Relaxed crystal structures

AlN (F-43m), relaxed in HSE06:
{"group": "F-43m", "cell": {"a": 4.365}, "sites": [["Al", "4a", 0, 0, 0], ["N", "4c", 0.25, 0.25, 0.25]]}

AlN (P42/mnm), relaxed in HSE06:
{"group": "P4_2/mnm", "cell": {"a": 5.281, "c": 3.098}, "sites": [["Al", "4g", 0.3231, 0.6769, 0], ["N", "4f", 0.3153, 0.3153, 0]]}

SiC (P42/mnm), relaxed in HSE06:
{"group": "P4_2/mnm", "cell": {"a": 5.282, "c": 3.074}, "sites": [["Si", "4g", 0.3244, 0.6756, 0], ["C", "4f", 0.3153, 0.3153, 0]]}

SiC (P63mc), relaxed in HSE06:
{"group": "P6_3mc", "cell": {"a": 3.071, "c": 5.036}, "sites": [["Si", "2b", "1/3", "2/3", 0], ["C", "2b", "1/3", "2/3", 0.3761]]}

Al3O3N (P63/m), relaxed in HSE06:
{"group": "P6_3/m", "cell": {"a": 7.921, "c": 3.001}, "sites": [["Al", "6h", 0.179, 0.7692, 0.25], ["O", "6h", 0.3186, 0.032, 0.25], ["N", "2c", "1/3", "2/3", 0.25]]}

AlN (Fm-3m), relaxed in HSE06:
{"group": "Fm-3m", "cell": {"a": 4.03}, "sites": [["Al", "4a", 0, 0, 0], ["N", "4b", 0.5, 0.5, 0.5]]}

AlN (P63mc), relaxed in HSE06:
{"group": "P6_3mc", "cell": {"a": 3.095, "c": 10.018}, "sites": [["Al", "2a", 0, 0, 0], ["Al", "2b", "1/3", "2/3", 0.2511], ["N", "2a", 0, 0, 0.1896], ["N", "2b", "1/3", "2/3", 0.4396]]}
